Relaxed surfaces of AgAsSe2 (P-1)

Miller indices refer to the conventional cell with roughly a = 8.8 Å, b = 8.8 Å, c = 8.8 Å, alpha = 108.0°, beta = 65.3°, gamma = 106.6°. A slab's termination, or an adsorbate's site, needn't be the most stable one. Unless it was free, the lattice is the bulk crystal's, which may come from another functional.

A (001) slab (12 Ag, 12 As and 24 Se atoms), relaxed in PBEsol:
48
Lattice="8.7419 0 0 2.5273 8.4029 0 0 0 28.8781" pbc="T T F"
As 1.425 0.425 7.229
Se 1.478 2.804 7.458
Se 7.847 0.166 7.86
As 10.388 6.157 7.875
Ag 7.881 3.268 8.378
Se 8.123 6.037 8.66
Ag 5.009 0.139 9.031
Se 5.563 2.669 9.376
Se 2.397 0.068 9.45
As 4.95 5.987 9.509
Ag 2.712 3.092 9.737
Se 2.596 5.749 10.097
Se 8.661 2.714 11.11
Ag 8.463 5.372 11.213
As 6.302 2.476 11.67
Se 8.866 8.386 11.704
Se 5.71 5.765 11.783
Ag 6.284 8.283 12.16
Se 3.14 2.419 12.261
Ag 3.523 5.059 13.05
Se 3.466 8.234 13.035
As 0.982 2.239 13.334
Se 9.744 5.618 13.541
As 9.923 7.985 13.903
As 4.945 2.115 14.975
Se 5.124 4.481 15.337
As 5.144 7.86 15.544
Se 2.66 1.865 15.843
Ag 2.603 5.04 15.828
Se 2.985 7.68 16.617
Ag 8.583 1.816 16.718
Se 9.157 4.334 17.095
Se 6.001 1.713 17.174
As 8.565 7.623 17.208
Ag 6.405 4.727 17.665
Se 6.207 7.385 17.768
Se 3.53 4.35 18.781
Ag 3.414 7.007 19.141
Se 1.202 1.628 19.428
As 9.917 4.112 19.369
Se 9.304 7.431 19.502
Ag 7.331 1.557 19.847
Se 6.745 4.062 20.218
Ag 6.987 6.831 20.5
Se 4.493 1.531 21.018
As 4.48 3.942 21.003
Se 4.648 7.295 21.42
As 2.173 1.271 21.649

A (01-1) slab (12 Ag, 12 As and 24 Se atoms), relaxed in PBEsol:
48
Lattice="8.7419 0 0 -1.0712 10.2681 0 0 0 27.671" pbc="T T F"
As 1.698 5.874 7.167
Se 8.175 5.199 7.578
As 4.956 4.649 8.159
Se 2.654 3.962 8.314
As 3.948 8.215 8.729
Ag -0.229 3.121 9.025
Se 1.653 7.508 8.95
Se 5.739 2.782 9.466
Ag 7.614 6.583 9.69
Ag 3.551 1.515 10.003
Se 4.967 6.36 9.96
Se 1.013 1.364 10.46
Se 4.005 9.568 10.712
Se 0.127 4.627 11.494
Ag 6.285 4.171 11.606
Ag 1.54 9.423 11.562
Se -0.66 8.042 11.85
Se 3.465 3.538 12.162
Ag 5.314 8.061 12.438
As 1.189 2.625 12.503
Se 2.463 6.89 13.071
As 0.114 6.294 13.332
As 5.172 1.309 13.494
Se 5.677 5.732 13.628
Se 2.976 0.464 14.043
As 3.481 4.887 14.177
As 7.468 10.171 14.339
Se 5.119 9.574 14.6
As 7.464 3.572 15.168
Ag 2.267 8.404 15.233
Se 5.188 2.658 15.509
Se -0.5 8.423 15.821
Ag 2.369 2.026 16.065
Ag 6.042 7.042 16.109
Se 8.526 1.57 16.177
Se 3.577 6.897 16.959
Se 7.64 4.833 17.211
Ag 5.102 4.681 17.667
Se 2.615 10.105 17.711
Ag -0.032 9.882 17.981
Se 2.914 3.415 18.204
Ag 0.14 3.075 18.646
Se 5.929 8.957 18.721
As 3.634 8.25 18.942
Se 5.999 2.235 19.357
As 3.697 1.548 19.512
Se 0.478 0.998 20.093
As 6.956 0.322 20.504

A (100) slab (12 Ag, 12 As and 24 Se atoms), relaxed in PBEsol:
48
Lattice="8.734 0 0 -2.6733 8.3576 0 0 0 28.6188" pbc="T T F"
Se 4.383 6.394 6.917
As -2.05 7.079 6.989
Se 0.214 1.057 7.555
Ag 6.178 0.252 7.677
As 2.49 1.74 8.065
Se 5.616 2.494 8.683
Ag -0.836 3.764 8.773
Se 1.74 3.906 8.797
Ag 4.263 5.076 9.164
Se -1.71 6.206 9.245
As 0.645 6.975 9.637
Se 2.653 0.842 10.336
Se 3.53 7.74 10.387
As 5.53 1.668 10.952
Se 7.908 2.41 11.365
Ag 1.961 3.677 11.407
Se 4.519 4.698 11.768
Se 0.613 6.119 11.896
Ag 7.101 4.786 12.231
As 3.724 6.806 12.627
Se 6.048 7.592 12.934
Ag 0.209 8.297 13.24
As -0.464 1.58 13.628
Se 1.847 2.291 13.621
Se -0.919 4.575 14.997
As 1.392 5.286 14.991
Ag -1.954 6.927 15.379
Se 0.941 7.632 15.685
As 5.938 0.06 15.992
Ag 2.562 2.08 16.387
Se 0.315 0.747 16.722
Se 5.144 2.168 16.851
Ag 7.702 3.189 17.211
Se 1.755 4.456 17.254
As 4.132 5.198 17.667
Se 3.459 7.484 18.231
Se -1.724 6.024 18.283
As -2.389 8.249 18.982
Se 2.638 0.66 19.374
Ag 5.399 1.79 19.454
Se -0.812 2.96 19.822
Ag 1.765 3.102 19.846
Se 4.046 4.372 19.935
As -1.562 5.126 20.554
Ag 3.484 6.614 20.941
Se 0.715 5.81 21.064
As 0.305 8.145 21.629
Se 5.28 0.472 21.702

A (100) slab (18 Ag, 18 As and 36 Se atoms), relaxed in PBEsol:
72
Lattice="8.734 0 0 -2.6733 8.3576 0 0 0 36.4433" pbc="T T F"
Se 4.33 6.324 6.973
As -2.101 7.004 7.01
Se 0.174 0.991 7.544
Ag 6.136 0.199 7.7
As 2.451 1.681 8.039
Se 5.576 2.451 8.689
Se 1.699 3.864 8.718
Ag -0.872 3.714 8.767
Ag 4.221 5.011 9.231
Se -1.74 6.154 9.271
As 0.607 6.939 9.648
Se 2.612 0.813 10.323
Se 3.506 7.709 10.411
As 5.486 1.636 10.961
Ag 1.939 3.701 11.328
Se 7.857 2.404 11.363
Se 4.506 4.67 11.836
Se 0.595 6.104 11.913
Ag 7.092 4.773 12.284
As 3.718 6.795 12.659
Se 6.047 7.584 12.933
Ag 0.21 8.31 13.231
Se 1.844 2.311 13.55
As -0.462 1.583 13.618
As 1.401 5.292 15.01
Se -0.905 4.558 15.061
Ag -1.965 6.917 15.372
Se 0.962 7.651 15.67
As 5.959 0.081 15.95
Ag 2.559 2.121 16.275
Se 5.163 2.272 16.535
Se 0.313 0.802 16.65
Ag -1.005 3.19 17.31
Se 1.841 4.483 17.263
As 4.165 5.377 17.52
Se -1.628 6.146 18.2
Se 3.485 7.586 18.243
As -2.308 8.356 18.924
Ag 5.535 2.185 19.134
Se 2.689 0.892 19.18
Se 4.218 4.573 19.793
Se -0.633 3.103 19.909
Ag 1.971 3.254 20.169
As -1.429 5.294 20.494
Se 0.895 6.082 20.774
Ag 3.822 6.815 21.072
As 3.129 0.082 21.434
Se 5.435 0.816 21.383
As 4.992 3.792 22.826
Se 2.686 3.064 22.894
Ag 1.647 5.423 23.213
Se 4.544 6.149 23.51
As -1.861 6.937 23.784
Ag 6.172 0.601 24.16
Se 1.262 7.629 24.53
Se 0.024 0.705 24.608
Ag 2.592 1.674 25.115
Se 5.407 2.971 25.08
As -0.956 3.739 25.482
Se -1.649 6.023 26.032
Se 1.918 4.561 26.121
As 1.25 6.793 26.795
Ag 0.309 0.363 27.212
Se 3.597 7.578 27.172
Se 2.831 1.511 27.725
Ag 5.403 1.661 27.676
Se 7.688 2.923 27.754
As 2.079 3.694 28.404
Ag -1.605 5.175 28.744
Se 4.356 4.384 28.899
As 3.958 6.728 29.433
Se 6.261 7.409 29.47

A (010) slab (12 Ag, 12 As and 24 Se atoms), relaxed in PBEsol:
48
Lattice="8.7419 0 0 3.5985 7.9582 0 0 0 30.1906" pbc="T T F"
Se 5.028 5.689 7.545
Ag 11.446 6.621 7.699
Se 9.096 7.458 8.095
Ag 6.126 7.912 8.119
Se 8.493 1.394 8.191
As 6.184 1.707 8.834
Se 3.049 2.316 8.879
As 9.613 3.275 9.345
As 4.943 4.761 9.765
Se 2.699 5.579 10.365
Ag 8.623 6.455 10.458
Se 6.029 6.758 10.778
Se 6.263 1.173 11.255
Ag 3.635 1.501 11.3
Se 9.61 2.373 11.592
As 7.376 3.219 12.104
As 2.641 4.797 12.661
Se 9.188 5.753 12.928
As 6.009 6.319 13.219
Se 3.664 6.884 13.575
Se 3.169 0.597 13.751
Ag 5.919 0.124 14.107
Se 7.245 2.381 14.351
Ag 0.999 1.685 14.761
Ag 8.814 4.482 15.429
Se 2.568 3.786 15.839
Ag 3.894 6.044 16.084
Se 6.645 5.571 16.44
Se 9.747 7.241 16.616
As 7.403 7.806 16.971
Se 0.625 0.414 17.263
As 7.172 1.37 17.53
As 2.437 2.948 18.087
Se 8.945 3.794 18.599
Ag 6.178 4.666 18.891
Se 3.55 4.994 18.936
Se 7.382 7.367 19.412
Ag 4.789 7.671 19.732
Se 7.114 0.588 19.825
As 4.87 1.406 20.425
As 8.942 2.892 20.846
Se 6.764 3.851 21.312
As 3.629 4.46 21.357
Se 10.062 4.773 22
Ag 7.286 6.213 22.072
Se 4.316 6.667 22.095
Ag 10.707 7.504 22.492
Se 4.785 0.478 22.645

A (101) slab (12 Ag, 12 As and 24 Se atoms), relaxed in PBEsol:
48
Lattice="8.7747 0 0 0.143 9.4746 0 0 0 29.0229" pbc="T T F"
Se 7.596 8.188 7.246
Ag 0.98 9.238 8.001
Se 3.21 0.569 8.276
Ag 6.777 0.752 8.619
Se 0.333 2.532 8.83
As 7.525 6.556 9.015
As 2.671 2.508 9.581
Se 1.07 6.861 9.692
Se 5.812 2.81 9.753
Ag 3.861 8.385 10.218
As 7.872 3.808 10.484
Se 6.494 8.184 10.524
Se 2.463 1.108 11.563
Ag 5.11 1.538 11.9
As 1.099 6.005 11.97
Se 3.367 6.75 12.23
Se 8.059 2.328 12.441
As 6.596 7.21 12.825
As 1.633 2.746 13.167
Se 8.88 7.925 13.168
Se 5.759 9.28 13.787
Se 4.624 3.618 14.028
Ag 7.187 4.171 14.13
Ag 3.076 8.551 14.109
Ag 7.845 0.613 14.893
Ag 3.324 5.707 14.914
Se 1.633 1.166 14.995
Se 0.641 4.978 15.236
As 4.624 2.038 15.856
Se 6.295 6.333 15.855
As 8.579 7.048 16.198
Se 6.972 2.456 16.582
Se 3.033 7.508 16.793
Ag 1.147 3.246 17.123
As 5.3 8.253 17.053
Se 3.794 3.675 17.46
As 7.159 0.976 18.539
Se 8.681 6.074 18.499
Ag 2.539 5.873 18.804
Se 0.444 1.974 19.27
Se 5.33 7.397 19.33
As 3.586 2.276 19.442
As 7.65 7.702 20.008
Se 5.923 2.252 20.193
Ag 8.255 4.032 20.404
Se 3.047 4.214 20.747
Ag 5.42 5.021 21.021
Se 7.579 6.07 21.777

A (101) slab (18 Ag, 18 As and 36 Se atoms), relaxed in PBEsol:
72
Lattice="8.7747 0 0 0.143 9.4746 0 0 0 35.8929" pbc="T T F"
Se 7.471 8.26 7.271
Ag 0.958 9.164 7.879
Se 3.216 0.404 8.198
Ag 6.444 0.804 8.55
Se 0.317 2.378 8.755
As 7.451 6.653 9.068
As 2.662 2.362 9.464
Se 1.015 6.931 9.718
Se 5.768 2.918 9.768
Ag 3.845 8.25 10.19
As 7.936 3.748 10.397
Se 6.469 8.299 10.581
Se 2.509 1.025 11.505
Ag 5.104 1.62 11.923
As 1.031 6.03 11.985
Se 3.336 6.67 12.227
Se 8.074 2.247 12.336
As 6.57 7.288 12.871
As 1.635 2.686 13.06
Se 8.869 7.956 13.219
Se 5.754 9.359 13.831
Ag 3.101 8.538 14.042
Se 4.616 3.552 14.124
Ag 7.185 4.003 14.098
Ag 7.833 0.706 14.923
Se 1.636 1.15 14.925
Ag 3.357 5.709 14.95
Se 0.676 4.884 15.07
Se 6.353 6.28 15.782
As 4.604 2.124 16.076
As 8.665 6.867 16.197
Se 7.003 2.471 16.694
Se 3.15 7.646 16.719
Ag 1.227 3.131 16.94
As 5.467 8.212 17
Se 3.713 3.881 17.506
Se 8.8 5.687 18.387
As 7.047 1.356 18.893
Ag 2.512 6.437 18.953
Se 0.589 1.921 19.174
Se 5.511 7.097 19.199
As 3.849 2.701 19.696
As 7.909 7.443 19.817
Se 6.161 3.288 20.111
Se 3.063 4.683 20.823
Ag 0.382 3.858 20.943
Se 2.103 8.417 20.968
Ag 4.68 8.862 20.97
Ag 5.328 5.564 21.795
Se 7.897 6.015 21.769
Ag 0.638 1.029 21.851
Se 6.759 0.208 22.062
Se 3.645 1.612 22.674
As 2.104 6.881 22.833
As 5.943 2.279 23.022
Se 4.44 7.321 23.557
Se 0.403 2.897 23.666
As 2.708 3.537 23.908
Ag 7.41 7.948 23.97
Se 1.23 8.542 24.388
Se 6.044 1.268 25.312
As 4.578 5.819 25.496
Ag 8.668 1.318 25.703
Se 6.746 6.65 26.124
Se 2.724 2.636 26.175
As 1.077 7.205 26.429
As 5.062 2.915 26.825
Se 3.422 7.189 27.138
Ag 6.069 8.763 27.343
Se 0.523 9.163 27.695
Ag 2.781 0.404 28.013
Se 5.043 1.307 28.622

A (10-1) slab (18 Ag, 18 As and 36 Se atoms), relaxed in PBEsol:
72
Lattice="8.7747 0 0 -3.5959 13.7404 0 0 0 28.4268" pbc="T T F"
Se 3.578 2.973 7.064
Se -1.448 10.021 7.622
Se -0.74 13.421 7.564
Se 0.047 2.166 8.336
As 3.535 5.578 8.308
Ag 5.212 9.092 8.406
Ag 5.403 2.247 8.658
As 2.462 1.841 8.814
Se 4.659 12.313 8.808
Se 5.838 5.298 8.949
As 1.164 8.725 9.006
As -1.696 11.816 9.125
Ag 1.22 13.002 9.16
Se 3.446 7.865 9.588
As 0.306 5.087 9.737
As 8.494 0.606 10.136
Se 2.591 4.525 10.282
Ag 6.454 7.439 10.306
Se 1.319 10.673 10.441
Se 6.168 0.886 10.641
Ag 3.921 10.6 10.678
Se 0.247 7.351 10.799
Ag 5.652 3.774 11.041
Se -0.463 4.023 11.749
Se 6.017 9.625 11.834
Ag -0.081 9.898 12.53
Ag 1.699 2.937 12.665
Se 5.231 6.389 12.732
Se 4.266 2.97 13.088
As -2.747 12.663 13.219
Se 2.829 9.072 13.305
Ag -1.026 5.952 13.447
As 7.252 1.823 13.948
As 5.159 8.637 13.856
Se -0.458 12.305 13.864
Se 1.96 5.656 14.069
Se 0.844 1.118 14.358
As 4.327 4.951 14.479
Se -0.334 8.21 14.563
As 2.824 11.877 14.571
Ag 3.83 0.822 14.98
Se 5.153 11.442 15.122
As 1.955 7.851 15.208
Se 7.313 3.804 15.339
Se 6.348 0.386 15.694
Ag 1.105 3.837 15.761
Ag -0.711 10.616 15.897
Se 1.965 10.89 16.592
Se 3.267 2.751 16.678
Ag 5.927 3 17.386
Se -1.039 13.163 17.628
Ag 4.062 9.914 17.749
Se 5.411 5.888 17.786
Se -2.111 9.841 17.985
Se 0.213 2.249 18.145
Ag 1.528 13.076 18.121
As 3.085 6.168 18.291
As 2.498 1.687 18.69
Se 4.537 12.65 18.838
Ag 6.763 7.513 19.267
As 0.904 8.699 19.302
As -1.956 11.789 19.421
Se 5.741 1.477 19.478
As 0.342 4.933 19.613
Se 3.324 8.201 19.619
Ag 6.176 4.527 19.769
Ag 2.771 11.423 20.021
As 8.044 1.196 20.119
Se 2.757 4.608 20.091
Se 0.656 10.494 20.805
Se -0.052 7.094 20.863
Se -0.774 3.801 21.363

A (10-1) slab (30 Ag, 30 As and 60 Se atoms), relaxed in PBEsol:
120
Lattice="8.7747 0 0 -3.5959 13.7404 0 0 0 37.9012" pbc="T T F"
Se 3.562 2.981 7.065
Se -0.755 13.424 7.583
Se -1.468 10.031 7.652
Se 0.026 2.176 8.313
As 3.522 5.596 8.304
Ag 5.18 9.116 8.417
Ag 5.373 2.255 8.667
As 2.437 1.853 8.814
Se 4.631 12.324 8.829
Se 5.829 5.327 8.936
As 1.136 8.73 9.041
As -1.72 11.831 9.15
Ag 1.183 12.984 9.205
Se 3.425 7.87 9.595
As 0.294 5.098 9.745
As 8.467 0.637 10.131
Se 2.582 4.538 10.28
Ag 6.437 7.457 10.304
Se 1.284 10.667 10.494
Se 6.141 0.903 10.648
Ag 3.889 10.615 10.701
Se 0.226 7.345 10.83
Ag 5.667 3.808 11.027
Se -0.45 3.988 11.742
Se 6.016 9.641 11.818
Ag -0.12 9.895 12.607
Ag 1.749 2.974 12.659
Se 5.261 6.4 12.758
Se 4.315 3.016 13.101
As -2.671 12.77 13.125
Se 2.841 9.07 13.263
Ag -1.017 5.87 13.486
Se -0.341 12.481 13.65
As 5.161 8.666 13.849
As 7.278 1.818 14.002
Se 1.976 5.64 14.084
Se 0.892 1.164 14.351
As 4.338 4.984 14.511
As 2.918 11.935 14.495
Se -0.336 8.144 14.586
Ag 3.913 0.921 14.949
Se 5.248 11.494 15.024
As 1.97 7.86 15.192
Se 7.31 3.769 15.429
Ag -0.539 10.745 15.615
Se 6.385 0.363 15.738
Ag 1.107 3.848 15.807
Se 2.143 10.781 16.465
Se 3.345 2.826 16.68
Ag 4.39 9.805 17.354
Ag 6.014 2.89 17.543
Se -0.888 13.25 17.455
Se -1.813 9.875 17.748
As 3.574 5.841 17.903
Se 0.244 2.123 18.079
Ag 1.568 12.633 18.255
Se 5.904 5.586 18.426
As 2.557 1.703 18.663
As 1.159 8.636 18.71
Se 4.587 12.44 18.819
Se 3.538 8.011 19.083
As 0.39 5.008 19.238
As -1.808 11.814 19.191
Se 5.817 1.124 19.475
Ag 6.558 7.817 19.646
Se 2.703 4.587 19.823
As 8.148 0.869 19.998
Se 1.165 10.575 20.153
Ag 5.708 3.82 20.358
Se 0.239 7.201 20.446
Ag 3.735 10.646 20.547
Se -0.398 3.884 21.221
Se 5.983 9.67 21.437
Ag 1.84 2.862 22.094
Se 5.336 6.347 22.164
Ag -0.11 9.706 22.286
Se 4.412 2.941 22.473
As -2.619 12.591 22.709
Se 2.878 8.956 22.877
Ag -0.966 5.789 22.952
Se -0.312 12.306 23.316
As 7.383 1.726 23.39
As 5.208 8.516 23.406
Se 2.055 5.546 23.55
Se 0.971 1.07 23.817
As 4.444 4.893 23.9
As 2.965 11.784 24.053
Se -0.308 7.97 24.251
Ag 3.964 0.84 24.415
Se 5.285 11.381 24.638
Se 7.407 3.695 24.8
As 2.022 7.68 24.776
Se 6.461 0.31 25.143
Ag 1.198 3.736 25.242
Ag -0.529 10.555 25.294
Se 2.11 10.81 26.083
Se 3.397 2.722 26.159
Ag 6.055 2.902 26.874
Se -0.875 13.106 27.072
Ag 4.237 9.835 27.2
Se 5.581 5.807 27.253
Se -1.933 9.784 27.407
Se 0.365 2.172 27.621
Ag 1.688 12.994 27.597
As 3.255 6.073 27.77
As 2.653 1.612 28.156
Se 4.701 12.58 28.306
Ag -1.832 7.466 28.696
As 1.071 8.62 28.751
As -1.785 11.721 28.86
Se 5.893 1.383 28.965
As 0.51 4.858 29.088
Se 3.495 8.126 29.073
Ag 6.349 4.455 29.234
Ag 2.946 11.335 29.484
As 8.2 1.114 29.597
Se 2.921 4.534 29.588
Se 0.819 10.42 30.25
Se 0.106 7.027 30.318
Se -0.615 3.73 30.836

A (1-11) slab (12 Ag, 12 As and 24 Se atoms), relaxed in PBEsol with the first 18 atoms held:
48
Lattice="9.4756 0 0 4.598 9.2433 0 0 0 29.5452" pbc="T T F"
Se 12.985 7.285 12.837
Se 2.496 3.764 12.899
Se 1.881 0.366 13.047
Se 6.217 4.958 13.033
Se 5.635 1.359 13.129
Se 9.34 6.718 13.721
As 6.826 3.105 14.471
Ag 11.078 8.515 14.54
Ag 10.249 4.492 14.745
Ag 3.942 5.629 14.8
Ag 3.113 1.605 15.005
As 7.366 7.016 15.074
Se 4.851 3.403 15.824
Se 8.557 8.761 16.416
Se 7.713 0.511 16.498
Se 7.974 5.163 16.512
Se 11.695 6.357 16.646
Se 10.683 2.836 16.708
Se 3.559 3.1 6.888
As 1.957 3.777 8.417
Ag 4.858 1.821 8.568
Ag 11.84 7.409 9.319
Se 3.538 5.263 9.712
Se 2.199 1.784 9.781
Se 7.411 6.53 9.908
Se 7.055 3.023 9.974
Se 10.288 9.164 10.018
As 7.342 1.088 11.376
As 8.063 4.77 11.369
Ag 5.573 7.356 11.404
As 11.51 5.793 11.597
Ag 8.336 8.346 11.646
As 10.421 2.188 11.807
As 13.246 7.932 17.738
Ag 5.856 1.774 17.899
As 2.681 4.328 17.948
Ag 8.619 2.764 18.141
As 6.129 5.351 18.176
As 6.85 9.033 18.169
Se 3.903 0.956 19.528
Se 6.78 3.591 19.638
Se 7.136 7.097 19.571
Se 10.653 4.858 19.833
Se 11.992 8.336 19.764
Ag 2.352 2.712 20.226
Ag 9.333 8.3 20.977
As 12.234 6.344 21.129
Se 10.633 7.021 22.657

A (1-11) slab (18 Ag, 18 As and 36 Se atoms), relaxed in PBEsol with the first 16 atoms held:
72
Lattice="9.4756 0 0 4.598 9.2433 0 0 0 36.0662" pbc="T T F"
Se 8.557 8.761 16.416
Se 7.713 0.511 16.498
Se 7.974 5.163 16.512
Se 11.695 6.357 16.646
Se 10.683 2.836 16.708
Ag 5.761 1.662 17.821
As 2.629 4.308 18.001
As 6.055 5.483 18.009
As 12.867 8.011 18.057
As 6.818 9.187 18.065
Ag 8.563 2.589 18.245
Se 3.641 1.415 19.358
Se 7.227 7.137 19.42
Se 6.611 3.739 19.568
Se 10.365 4.733 19.65
Se 10.948 8.331 19.554
Se 3.328 2.921 6.912
As 11.237 3.613 8.473
Ag 4.681 1.671 8.557
Ag 11.612 7.265 9.372
Se 3.359 5.131 9.698
Se 2.028 1.644 9.876
Se 6.986 2.998 9.897
Se 7.312 6.518 9.875
Se 10.153 9.103 10.061
As 7.322 1.048 11.267
As 7.993 4.736 11.3
Ag 5.421 7.262 11.35
As 11.393 5.617 11.641
Ag 8.146 8.314 11.681
As 10.29 2.1 11.913
Se 12.845 7.189 12.798
Se 2.454 3.599 12.976
Se 6.188 4.94 13.003
Se 5.69 1.391 13.06
Se 1.692 0.254 13.164
Se 9.303 6.78 13.71
As 6.848 3.097 14.432
Ag 11.04 8.566 14.542
Ag 10.239 4.556 14.764
Ag 3.908 5.575 14.782
Ag 3.114 1.551 14.954
As 7.35 7.024 15.096
Se 4.861 3.36 15.78
Se 9.463 0.891 20.287
As 11.572 6.47 20.97
Ag 1.734 2.7 21.112
Ag 5.539 7.92 21.284
Ag 8.683 8.939 21.303
Ag 7.882 4.928 21.524
As 7.476 1.154 21.634
Se 9.619 6.714 22.356
Se 3.156 3.997 22.902
Se 8.634 2.86 23.006
Se 2.394 0.652 23.09
Se 12.734 8.554 23.063
Se 6.077 6.305 23.268
As 4.034 2.15 24.153
Ag 10.776 5.18 24.386
As 7.529 7.877 24.425
Ag 4.025 6.232 24.716
As 7.002 3.203 24.799
As 10.929 8.758 24.766
Se 8.769 4.391 26.006
Se 7.338 1.253 26.169
Se 2.821 2.607 26.19
Se 11.61 6.976 26.191
Se 6.088 8.363 26.368
Ag 7.31 6.229 26.694
Ag 9.643 2.58 27.509
As 3.087 0.638 27.593
Se 1.52 1.33 29.154

A (11-1) slab (18 Ag, 18 As and 36 Se atoms), relaxed in PBEsol with the first 38 atoms held:
72
Lattice="10.3238 0 0 4.2894 13.3867 0 0 0 29.3797" pbc="T T F"
Ag 9.319 5.708 11.625
Se 5.116 9.917 11.622
As 11.085 9.041 12.078
Se 3.146 0.018 12.226
As 13.042 12.011 12.262
Se 4.551 3.895 12.362
Se 6.597 6.927 12.584
Se 8.992 10.284 12.663
Se 11.039 13.316 12.885
Se 8.154 3.807 13.021
As 2.547 5.2 12.985
As 4.504 8.17 13.169
Se 10.473 7.294 13.625
Ag 6.27 11.503 13.622
Se 12.473 10.133 13.737
Ag 4.435 1.677 13.765
As 6.203 4.927 13.914
Se 14.355 13.243 13.855
Ag 8.089 7.922 14.546
Ag 8.407 1.639 14.834
As 10.293 4.634 15.465
Se 6.431 9.705 15.525
Ag 12.061 7.885 15.615
Se 8.313 12.815 15.642
Se 6.023 2.267 15.755
Ag 4.192 11.445 15.758
As 1.669 1.391 16.211
As 3.625 4.361 16.395
Se 8.342 5.755 16.359
Se 9.747 9.632 16.495
Se 11.794 12.664 16.717
Se 9.899 2.634 16.795
Se 11.946 5.666 17.017
As 7.744 10.937 17.118
Se 13.351 9.544 17.154
As 5.411 0.52 17.301
Ag 7.177 3.854 17.754
Se 5.346 13.031 17.758
As 4.3 6.627 7.156
As 5.785 3.387 7.92
As 7.893 6.285 8.049
Se 12.706 7.829 7.981
Se 3.803 4.671 8.473
Se 6.008 7.724 8.544
Se 5.273 1.581 9.415
Se 7.378 4.374 9.445
Ag 11.65 6.056 9.558
Se 9.232 7.446 9.678
Ag 3.696 9.094 9.698
Ag 3.088 2.338 10.528
Ag 7.503 9.001 10.887
Se 11.6 4.059 11.258
Ag 6.79 2.187 11.437
As 9.391 12.306 11.356
Se 3.132 7.046 11.535
Se 3.041 2.516 17.845
Ag 9.707 7.374 17.942
As 11.395 10.642 18.024
Se 4.896 5.502 18.121
Ag 8.993 0.56 18.493
Ag 3.084 7.223 18.852
Ag 2.477 0.468 19.682
Se 7.264 2.116 19.702
Ag 4.847 3.505 19.822
Se 9.118 5.187 19.935
Se 11.223 7.98 19.964
Se 10.488 1.837 20.835
Se 2.37 4.89 20.907
As 8.603 3.276 21.331
Se 3.79 1.732 21.399
As 10.711 6.174 21.46
As 1.872 2.935 22.224
